Relaxed structures: C2/c Y2MoO6(110) on I-42d CuInS2(103)

1 cell of Y2MoO6(110) on 1 of CuInS2(103), with [001] along [010]; the film is strained by +4.9% and +2.8% in the plane and −2.8% along its normal. The learned potential PET-MAD placed the film on the substrate, for up to three pairs of terminations. DFT then relaxed up to 6 Å on each side of the interface, with the rest of the substrate held and the rest of the film rigid, and the same atoms of each slab alone.

The interface (16 Cu, 16 In, 12 Mo, 72 O, 32 S and 24 Y atoms), relaxed in r2SCAN+rVV10:
172
Lattice="5.4971 0 0 -2.7485 9.9401 0 0 0 67.2" pbc="T T F"
S 1.48 9.697 7.435
Cu 2.813 1.105 8.22
S 1.555 6.146 8.209
Cu 0.409 8.055 8.556
In 0.388 4.387 9.237
S 1.416 2.138 9.437
In 5.398 0.118 9.533
S -1.375 8.059 9.938
Cu 2.554 6.288 10.245
S 3.955 4.421 10.777
Cu 2.846 2.458 11.241
S 4.157 0.634 11.661
In -0.02 8.569 11.944
S 1.538 6.65 12.311
In 0 4.74 12.727
S 1.374 2.693 13.021
Cu 0 0.91 13.494
S -1.534 8.935 13.878
Cu 2.748 7.02 14.262
S -1.374 5.238 14.735
In 2.748 3.19 15.029
S 4.282 1.275 15.413
In 0 9.3 15.797
S 1.374 7.253 16.091
Cu 0 5.47 16.564
S 1.215 3.555 16.948
Cu 0 1.64 17.332
S -1.374 9.798 17.805
In 2.748 7.75 18.099
S -1.215 5.835 18.483
In 2.748 3.92 18.867
S 4.123 1.873 19.161
Cu 2.748 0.09 19.634
S 1.215 8.115 20.018
Cu 0 6.2 20.402
S 1.374 4.418 20.874
In 0 2.37 21.169
S 1.534 0.455 21.553
In 2.749 8.48 21.936
S -1.374 6.433 22.231
Cu 2.748 4.65 22.704
S 3.963 2.735 23.088
Cu 2.748 0.82 23.471
S 1.374 8.978 23.944
In 0 6.93 24.239
S 1.534 5.015 24.623
In 0 3.1 25.006
S 1.374 1.053 25.301
Cu 2.748 9.21 25.774
S -1.52 7.32 26.163
Cu 2.799 5.4 26.496
S 4.099 3.564 26.976
In 2.725 1.517 27.339
S 1.543 9.569 27.728
S 1.31 5.62 28.223
In -0.064 7.712 28.153
Cu 0.149 3.707 28.665
S 1.277 1.851 29.354
Cu 2.711 9.889 29.724
In 2.768 6.011 30.147
S -1.435 8.079 30.19
S 4.324 4.153 30.464
In 3.09 2.16 31.089
S 4.148 0.103 31.601
O 1.369 5.352 31.62
Mo 0.143 4.83 32.795
O -1.246 5.933 32.868
O -0.133 3.083 33.02
O 2.448 2.513 33.341
Y 0.3 0.817 33.749
O 1.08 5.319 34.273
O 2.272 8.836 34.372
Y 2.936 6.792 34.541
Mo 3.023 2.732 35.007
O 3.842 4.313 35.082
O 1.847 0.731 35.321
O 4.403 1.565 35.345
O -0.903 7.177 35.88
Y 0.586 8.948 35.94
O 1.697 3.164 36.174
O 1.788 6.915 36.421
Y 0.315 5.268 36.478
Y 0.746 1.232 37.299
O -0.793 3.285 37.493
O 2.007 9.583 37.53
O -0.757 9.355 37.828
Y 3.342 7.568 37.879
O -0.809 5.726 38.32
O 2.041 4.889 38.396
O 2.61 2.14 38.741
Mo 3.418 3.735 38.667
Y 0.746 9.661 39.363
O 1.739 7.587 39.548
O -0.133 1.442 39.623
Y 0.508 5.787 40.044
O -1.141 7.776 40.218
O 4.105 4.006 40.296
O 1.341 3.609 40.807
O 1.967 0.573 41.019
Mo 0.745 1.946 41.117
Mo 2.977 7.845 41.374
O 1.748 9.212 41.467
O 2.378 6.183 41.685
O -0.386 5.785 42.193
O 4.863 2.016 42.272
Y 3.211 4.005 42.445
O 1.981 2.203 42.938
O -1.642 8.351 42.866
Y 2.974 0.13 43.126
O 1.111 7.648 43.749
Mo 0.302 6.053 43.822
O 1.677 4.893 44.093
O -0.972 4.066 44.169
O 4.504 0.482 44.632
Y 0.414 2.26 44.637
O 1.739 0.237 44.983
O -0.984 6.504 45.011
Y 3 8.562 45.157
Y 3.388 4.523 46.043
O 1.904 2.904 46.216
O 1.882 6.577 46.191
Y 3.227 0.884 46.562
O 4.636 2.659 46.566
O 1.86 9.016 47.031
O -0.787 8.179 47.107
Mo 0.591 7.024 47.378
O -0.218 5.431 47.452
Y 0.667 3.011 48.074
O 1.66 0.937 48.26
O 2.536 4.732 48.335
Y -2.32 9.077 48.755
O 4.277 1.126 48.929
O 1.277 7.296 49.007
O -1.487 6.899 49.518
O -0.861 3.863 49.73
Mo 3.414 5.236 49.828
Mo 2.898 1.195 50.085
O 1.669 2.562 50.178
O -0.45 9.473 50.397
O 2.284 9.075 50.904
O 2.035 5.306 50.983
Y 0.384 7.295 51.156
O 3.776 1.701 51.577
O -0.847 5.493 51.649
Y 0.146 3.42 51.837
O 1.032 0.998 52.461
Mo -2.526 9.343 52.533
O -1.15 8.183 52.804
O 1.698 7.356 52.88
O 1.659 3.764 53.334
Y 3.081 5.535 53.345
O 4.397 3.524 53.675
O 1.694 9.783 53.721
Y 2.905 1.925 53.838
Y 0.624 7.772 54.775
O -0.859 6.144 54.857
O -0.883 9.928 54.965
Y 0.355 4.123 55.266
O 1.859 5.881 55.378
O 4.864 1.625 55.758
O 1.982 2.568 55.789
O 2.546 8.632 56.135
Mo 0.59 0.314 56.187
Y 3.511 6.298 56.768
O -0.155 7.804 57.018
O 4.292 4.225 57.084
Y 3.385 2.262 57.306
O 1.451 0.67 57.654
O 4.22 0.252 58.036
Mo 0.966 8.456 58.326
O 2.286 7.273 58.476
O 0.102 8.418 59.77

The strained slab of C2/c Y2MoO6(110) alone (12 Mo, 72 O and 24 Y atoms), relaxed in r2SCAN+rVV10:
108
Lattice="5.4971 0 0 -2.7485 9.9401 0 0 0 43.2" pbc="T T F"
O 0.78 4.694 7.434
O -1.412 5.791 8.75
Mo -0.076 4.622 8.885
O -0.552 2.878 9.156
O 2.215 2.478 9.551
Y 0.264 0.874 9.891
O 2.106 8.851 10.149
O 1.045 5.273 10.191
Y 2.874 6.781 10.445
Mo 3.046 2.805 11.038
O 3.846 4.421 11.086
O 1.686 0.585 11.402
O 4.297 1.505 11.45
O -0.965 7.193 11.826
Y 0.543 8.946 11.936
O 1.754 3.146 12.241
Y 0.267 5.296 12.43
O 1.751 6.932 12.351
Y 0.738 1.207 13.354
O -0.798 3.293 13.482
O 2 9.548 13.528
Y 3.31 7.548 13.851
O -0.763 9.319 13.859
O -0.81 5.723 14.319
O 2.041 4.885 14.395
O 2.61 2.137 14.74
Mo 3.418 3.731 14.666
Y 0.746 9.657 15.362
O 1.739 7.583 15.547
O -0.134 1.438 15.622
Y 0.507 5.783 16.043
O -1.141 7.773 16.217
O 4.105 4.002 16.295
O 1.34 3.605 16.806
O 1.967 0.569 17.018
Mo 0.744 1.942 17.116
Mo 2.977 7.841 17.373
O 1.748 9.209 17.466
O 2.378 6.179 17.684
O -0.386 5.781 18.192
O 4.862 2.012 18.271
Y 3.211 4.002 18.444
O 1.981 2.199 18.937
O -1.642 8.347 18.865
Y 2.974 0.126 19.125
O 1.111 7.644 19.748
Mo 0.302 6.049 19.821
O 1.677 4.889 20.091
O -0.972 4.062 20.168
O 4.504 0.478 20.631
Y 0.414 2.256 20.636
O 1.739 0.233 20.982
O -0.985 6.5 21.01
Y 2.999 8.558 21.155
Y 3.387 4.519 22.042
O 1.904 2.9 22.215
O 1.881 6.573 22.19
Y 3.227 0.88 22.561
O 4.635 2.655 22.565
O 1.86 9.012 23.03
O -0.787 8.175 23.106
Mo 0.591 7.021 23.377
O -0.218 5.427 23.451
Y 0.667 3.007 24.073
O 1.66 0.933 24.259
O 2.536 4.728 24.334
Y -2.32 9.073 24.754
O 4.277 1.123 24.928
O 1.277 7.292 25.006
O -1.487 6.895 25.517
O -0.861 3.859 25.729
Mo 3.414 5.232 25.827
Mo 2.898 1.191 26.084
O 1.669 2.558 26.177
O -0.45 9.47 26.395
O 2.283 9.071 26.903
O 2.035 5.302 26.982
Y 0.383 7.292 27.155
O 3.776 1.697 27.576
O -0.847 5.489 27.648
Y 0.146 3.416 27.836
O 1.032 0.994 28.459
Mo -2.526 9.339 28.532
O -1.151 8.179 28.802
O 1.698 7.353 28.879
O 1.658 3.76 29.333
Y 3.081 5.531 29.344
O 4.397 3.52 29.674
O 1.694 9.779 29.72
Y 2.905 1.921 29.837
Y 0.624 7.768 30.774
O -0.86 6.14 30.856
O -0.883 9.924 30.964
Y 0.355 4.119 31.265
O 1.859 5.877 31.377
O 4.864 1.621 31.757
O 1.982 2.564 31.788
O 2.545 8.628 32.134
Mo 0.59 0.31 32.186
Y 3.511 6.294 32.767
O -0.155 7.8 33.017
O 4.292 4.221 33.083
Y 3.385 2.258 33.305
O 1.451 0.666 33.653
O 4.22 0.248 34.035
Mo 0.966 8.453 34.325
O 2.285 7.27 34.475
O 0.102 8.415 35.769

The interface (16 Cu, 16 In, 12 Mo, 72 O, 32 S and 24 Y atoms), relaxed in r2SCAN+rVV10:
172
Lattice="5.4971 0 0 -2.7485 9.9401 0 0 0 67.2" pbc="T T F"
S 1.615 1.602 7.169
S -1.238 7.577 7.983
In -2.329 9.812 8.119
S 4.051 3.594 8.871
In 3.095 5.795 9.099
Cu 2.523 1.773 9.195
S 1.226 9.82 9.673
Cu -0.121 7.92 9.966
S 1.232 6.123 10.625
In -0.005 3.933 10.826
S 1.545 2.067 11.263
In -0.043 0.182 11.636
S -1.378 8.098 11.912
Cu 2.752 6.288 12.363
S 3.963 4.375 12.783
Cu 2.748 2.46 13.166
S 4.123 0.678 13.639
In 0 8.57 13.934
S 1.534 6.655 14.318
In 0 4.74 14.701
S 1.374 2.693 14.996
Cu 0 0.91 15.469
S -1.534 8.935 15.853
Cu 2.748 7.02 16.236
S -1.374 5.238 16.709
In 2.748 3.19 17.004
S 4.282 1.275 17.388
In 0 9.3 17.771
S 1.374 7.253 18.066
Cu 0 5.47 18.539
S 1.215 3.555 18.923
Cu 0 1.64 19.306
S -1.374 9.798 19.779
In 2.748 7.75 20.074
S -1.215 5.835 20.458
In 2.748 3.92 20.841
S 4.123 1.873 21.136
Cu 2.748 0.09 21.609
S 1.215 8.115 21.992
Cu 0 6.2 22.376
S 1.374 4.418 22.849
In 0 2.37 23.144
S 1.534 0.455 23.527
In 2.749 8.48 23.911
S -1.374 6.433 24.206
Cu 2.748 4.65 24.679
S 3.963 2.735 25.062
Cu 2.748 0.82 25.446
S 1.374 8.978 25.919
In -0.019 6.935 26.217
S 1.528 5.028 26.575
In 0.019 3.094 26.966
S 1.389 1.049 27.299
Cu 2.75 9.223 27.758
S -1.543 7.297 28.145
Cu 2.635 5.413 28.545
S 4.078 3.627 28.915
In 2.737 1.571 29.334
S 1.49 9.558 29.683
In 0.148 7.439 29.949
Cu 0.329 3.888 30.21
S 1.586 5.643 30.532
Cu -0.007 0.5 31.208
S 1.363 2.202 31.296
O -1.125 7.853 31.635
O 2.106 7.012 33.062
Mo -1.995 8.053 33.146
O -2.448 9.797 33.214
O 3.046 0.178 33.777
Y 1.132 1.926 34.033
O -0.9 7.415 34.441
O 0.19 3.844 34.47
Y 0.929 5.874 34.72
O 1.97 8.361 35.33
Mo 1.069 9.93 35.315
O 5.154 1.23 35.623
O 2.577 2.062 35.621
O 2.591 5.495 36.068
Y 4.097 3.724 36.175
O -0.222 9.504 36.51
O -0.197 5.771 36.601
Y -1.683 7.413 36.707
Y 1.505 1.52 37.57
O 2.728 9.408 37.739
O 0.03 3.131 37.77
O 2.758 3.356 38.081
Y 1.346 5.128 38.107
O 2.703 6.965 38.559
O 0.056 7.802 38.635
Mo 1.434 8.956 38.906
O 3.374 0.61 38.98
Y 4.259 3.03 39.602
O -0.245 5.104 39.787
O 0.631 1.309 39.862
Y -1.477 6.904 40.282
O 2.371 4.914 40.457
O 2.12 8.685 40.535
O -0.644 9.082 41.046
O 2.731 2.178 41.258
Mo 1.509 0.805 41.356
Mo 0.993 4.846 41.613
O -0.236 3.479 41.706
O 0.394 6.508 41.924
O 3.127 6.906 42.432
O 0.13 0.735 42.511
Y 1.227 8.685 42.684
O 1.87 4.34 43.105
O 2.745 0.548 43.177
Y 3.738 2.621 43.364
O -0.873 5.043 43.988
Mo -1.683 6.638 44.06
O -0.307 7.798 44.331
O 2.541 8.624 44.408
Y 1.178 0.491 44.876
O -0.229 2.269 44.87
O 2.503 2.514 45.222
O 2.528 6.187 45.25
Y 1.015 4.129 45.395
Y 1.403 8.168 46.282
O -0.103 6.114 46.43
O -0.081 9.787 46.455
O 5.4 0.092 46.805
Y 3.991 1.867 46.801
O -0.125 3.675 47.27
O 2.726 4.512 47.346
Mo -1.394 5.667 47.617
O 3.295 7.26 47.691
Y -1.317 9.68 48.313
O 2.424 1.814 48.498
O 0.551 7.959 48.573
Y 1.193 3.614 48.993
O 5.041 1.625 49.168
O -0.707 5.395 49.246
O 2.026 5.792 49.757
O 2.652 8.828 49.969
Mo 1.429 7.455 50.067
Mo 3.662 1.556 50.324
O 2.433 0.189 50.417
O 3.063 3.218 50.635
O 0.299 3.616 51.143
O 0.05 7.385 51.222
Y 3.896 5.396 51.395
O 4.54 1.05 51.816
O 2.666 7.198 51.888
Y -1.838 9.271 52.075
O 1.796 1.753 52.699
Mo 0.987 3.348 52.771
O 2.362 4.508 53.042
O -0.287 5.335 53.119
Y 1.097 7.156 53.584
O -0.326 8.927 53.573
O 2.412 9.167 53.913
O -0.291 2.908 53.96
Y 3.669 0.826 54.077
Y -1.36 4.919 55.014
O 2.653 6.547 55.096
O 2.629 2.763 55.204
Y -1.629 8.568 55.504
O -0.125 6.81 55.617
O 2.746 0.183 56.028
O 0.131 1.126 55.997
Mo 1.354 2.437 56.426
O 0.561 4.059 56.374
Y 1.527 6.393 57.007
O 3.358 4.887 57.257
O 2.307 8.466 57.322
Y 4.149 0.489 57.545
O 2.215 2.081 57.893
O -0.513 2.499 58.274
Mo -1.018 4.234 58.564
O 0.301 5.417 58.715
O 3.615 4.273 60.009

The interface (16 Cu, 16 In, 12 Mo, 72 O, 32 S and 24 Y atoms), relaxed in r2SCAN+rVV10:
172
Lattice="5.4971 0 0 -2.7485 9.9401 0 0 0 67.2" pbc="T T F"
S 1.48 9.697 6.858
Cu 2.813 1.105 7.643
S 1.555 6.146 7.632
Cu 0.409 8.055 7.979
In 0.388 4.387 8.66
S 1.416 2.138 8.86
In 5.398 0.118 8.956
S -1.375 8.059 9.362
Cu 2.554 6.288 9.668
S 3.955 4.421 10.2
Cu 2.846 2.458 10.664
S 4.157 0.634 11.084
In -0.02 8.569 11.367
S 1.538 6.65 11.735
In 0 4.74 12.15
S 1.374 2.693 12.444
Cu 0 0.91 12.917
S -1.534 8.935 13.301
Cu 2.748 7.02 13.685
S -1.374 5.238 14.158
In 2.748 3.19 14.452
S 4.282 1.275 14.836
In 0 9.3 15.22
S 1.374 7.253 15.514
Cu 0 5.47 15.987
S 1.215 3.555 16.371
Cu 0 1.64 16.755
S -1.374 9.798 17.228
In 2.748 7.75 17.522
S -1.215 5.835 17.906
In 2.748 3.92 18.29
S 4.123 1.873 18.584
Cu 2.748 0.09 19.057
S 1.215 8.115 19.441
Cu 0 6.2 19.825
S 1.374 4.418 20.297
In 0 2.37 20.592
S 1.534 0.455 20.976
In 2.749 8.48 21.36
S -1.374 6.433 21.654
Cu 2.748 4.65 22.127
S 3.963 2.735 22.511
Cu 2.748 0.82 22.895
S 1.374 8.978 23.367
In 0 6.93 23.662
S 1.534 5.015 24.046
In 0 3.1 24.43
S 1.374 1.053 24.724
Cu 2.748 9.21 25.197
S -1.5 7.333 25.6
Cu 2.799 5.418 25.92
S 4.111 3.591 26.41
In 2.773 1.514 26.71
S 1.575 9.588 27.231
S 1.314 5.644 27.648
In -0.054 7.745 27.616
Cu 0.089 3.788 28.169
S 1.227 1.852 28.627
Cu 5.436 0.008 29.337
In 2.884 5.962 29.488
S -1.438 8.104 29.64
S -1.082 4.176 30.076
In 3.006 2.148 30.28
O 1.552 5.205 31.043
S 4.408 0.54 31.341
O 2.43 2.923 32.227
Mo 1.849 4.627 32.672
O 2.48 6.222 33.258
O 0.878 0.112 33.547
O 0.245 4.348 33.471
Y 4.343 2.245 33.624
O 3.126 4.006 34.294
Y -1.214 5.944 34.55
O -0.317 8.203 34.963
Mo -1.137 9.835 35.056
O 2.945 1.162 35.19
O 0.156 2.168 35.385
Y 1.592 3.805 35.983
O 0.295 5.597 36.061
O -2.501 9.491 36.22
O 3.017 5.984 36.312
Y 1.436 7.503 36.553
Y 4.581 1.589 37.247
O 0.272 9.498 37.444
O 3.085 3.206 37.506
O 0.305 3.416 37.882
Y -1.069 5.216 37.916
O 0.279 7.063 38.337
O 3.129 7.9 38.413
Mo -0.991 9.055 38.685
O 0.949 0.709 38.758
Y 1.834 3.128 39.38
O 3.703 1.407 39.641
O 2.827 5.202 39.566
Y 1.596 7.002 40.061
O -0.053 5.013 40.235
O -0.304 8.783 40.313
O 2.429 9.18 40.824
O 0.306 2.276 41.037
Mo 4.581 0.903 41.134
Mo 4.065 4.944 41.391
O 2.836 3.577 41.484
O 3.466 6.606 41.703
O 0.702 7.004 42.21
O 3.202 0.833 42.289
Y -1.198 8.784 42.462
O -0.554 4.438 42.883
O 0.32 0.646 42.955
Y 1.313 2.719 43.143
O 2.199 5.142 43.767
Mo 1.39 6.736 43.839
O 2.765 7.896 44.11
O 0.116 8.723 44.186
O 2.844 2.367 44.649
Y 4.251 0.589 44.654
O 0.078 2.612 45.001
O 0.104 6.285 45.028
Y 4.087 4.227 45.174
Y -1.022 8.266 46.06
O 2.969 6.212 46.209
O -2.505 9.885 46.233
O 2.975 0.19 46.584
Y 1.566 1.965 46.58
O 2.948 3.773 47.048
O 0.301 4.61 47.124
Mo 1.678 5.765 47.396
O 0.87 7.359 47.469
Y 1.755 9.778 48.091
O 0 1.913 48.277
O -1.873 8.058 48.352
Y 4.265 3.712 48.772
O 2.616 1.723 48.946
O 2.365 5.493 49.024
O -0.399 5.89 49.535
O 0.227 8.926 49.748
Mo -0.995 7.554 49.845
Mo 1.238 1.655 50.102
O 0.008 0.287 50.196
O 0.638 3.316 50.414
O 3.371 3.714 50.921
O 3.123 7.483 51.001
Y 1.471 5.494 51.174
O 2.115 1.148 51.594
O 0.241 7.296 51.666
Y 1.234 9.37 51.854
O 4.869 1.852 52.478
Mo 4.059 3.446 52.55
O -0.063 4.606 52.821
O 2.786 5.433 52.897
Y -1.364 7.277 53.36
O 2.754 9.045 53.356
O -0.032 9.295 53.692
O 2.789 2.997 53.763
Y 1.215 0.975 53.903
Y 1.634 4.967 54.697
O 0.069 3.117 55.017
O 0.036 6.458 55.008
O 2.728 6.88 55.231
Y 1.394 8.693 55.313
O -0.104 0.634 55.653
O 2.798 1.504 56.075
Mo 4.285 2.585 56.215
O 3.461 4.22 56.365
O -0.435 8.653 56.624
Y -1.25 6.645 56.739
Y 1.216 0.342 57.428
O 2.348 8.569 57.63
O -0.393 2.299 57.72
O 0.125 6.735 58.543
Mo 0.964 8.29 58.869
O -0.119 9.699 59.114
O 1.81 8.088 60.312

The strained slab of C2/c Y2MoO6(110) alone (12 Mo, 72 O and 24 Y atoms), relaxed in r2SCAN+rVV10:
108
Lattice="5.4971 0 0 -2.7485 9.9401 0 0 0 43.2" pbc="T T F"
O 1.255 4.426 6.915
O 3.176 2.824 8.132
Mo 2.083 4.226 8.368
O 2.894 5.793 8.708
O 0.662 0.305 9.515
O 0.703 3.923 9.598
Y 4.573 2.245 9.797
Y -1.236 5.902 10.502
O 3.49 3.875 10.628
O -0.471 8.324 10.899
Mo 1.47 0.032 11.027
O 2.981 1.083 11.149
O 0.417 1.948 11.581
Y 1.651 3.843 11.918
O 0.296 5.648 11.991
O 2.98 6.063 12.231
O -2.575 9.434 12.221
Y 1.385 7.567 12.523
Y 4.582 1.602 13.317
O 3.081 3.222 13.54
O 0.258 9.521 13.467
O 0.294 3.477 13.869
Y -1.091 5.238 13.86
O 0.26 7.083 14.331
O 3.11 7.921 14.407
Mo -1.009 9.075 14.678
O 0.931 0.729 14.752
Y 1.816 3.148 15.374
O 3.685 1.428 15.634
O 2.809 5.223 15.559
Y 1.577 7.022 16.055
O -0.071 5.033 16.229
O -0.323 8.803 16.307
O 2.41 9.2 16.818
O 0.288 2.296 17.03
Mo 4.563 0.924 17.128
Mo 4.047 4.965 17.385
O 2.818 3.597 17.478
O 3.448 6.626 17.696
O 0.684 7.025 18.204
O 3.184 0.853 18.283
Y -1.216 8.804 18.456
O 0.302 0.667 18.949
O -0.572 4.458 18.877
Y 1.295 2.74 19.137
O 2.181 5.162 19.76
Mo 1.372 6.756 19.832
O 2.747 7.917 20.103
O 0.098 8.743 20.18
Y 4.232 0.609 20.648
O 2.825 2.388 20.642
O 0.06 2.633 20.994
O 0.085 6.305 21.022
Y 4.069 4.248 21.167
Y -1.04 8.287 22.054
O 2.951 6.233 22.202
O -2.524 9.905 22.227
O 2.957 0.211 22.577
Y 1.548 1.985 22.573
O 2.93 3.793 23.042
O 0.283 4.631 23.118
Mo 1.66 5.785 23.389
O 0.852 7.379 23.463
Y 1.737 9.799 24.085
O -0.019 1.933 24.27
O -1.891 8.078 24.345
Y 4.247 3.732 24.766
O 2.598 1.743 24.94
O 2.347 5.514 25.018
O -0.417 5.911 25.529
O 0.209 8.947 25.741
Mo -1.013 7.574 25.839
Mo 1.219 1.675 26.096
O -0.01 0.307 26.189
O 0.62 3.336 26.407
O 3.353 3.735 26.915
O 3.105 7.503 26.994
Y 1.453 5.514 27.167
O 2.097 1.169 27.588
O 0.223 7.317 27.66
Y 1.216 9.39 27.848
O 4.85 1.872 28.471
Mo 4.041 3.466 28.544
O -0.081 4.627 28.814
O 2.768 5.453 28.891
O 2.736 9.065 29.35
Y -1.382 7.297 29.354
O -0.051 9.316 29.685
O 2.771 3.018 29.757
Y 1.197 0.996 29.896
Y 1.616 4.988 30.691
O 0.051 3.137 31.011
O 0.018 6.479 31.001
O 2.71 6.9 31.224
Y 1.376 8.714 31.307
O -0.122 0.654 31.646
O 2.78 1.525 32.069
Mo 4.267 2.605 32.209
O 3.442 4.24 32.359
O -0.454 8.673 32.618
Y -1.268 6.666 32.733
Y 1.197 0.363 33.422
O 2.329 8.59 33.623
O -0.411 2.32 33.714
O 0.107 6.755 34.536
Mo 0.946 8.31 34.862
O -0.138 9.719 35.108
O 1.792 8.108 36.306
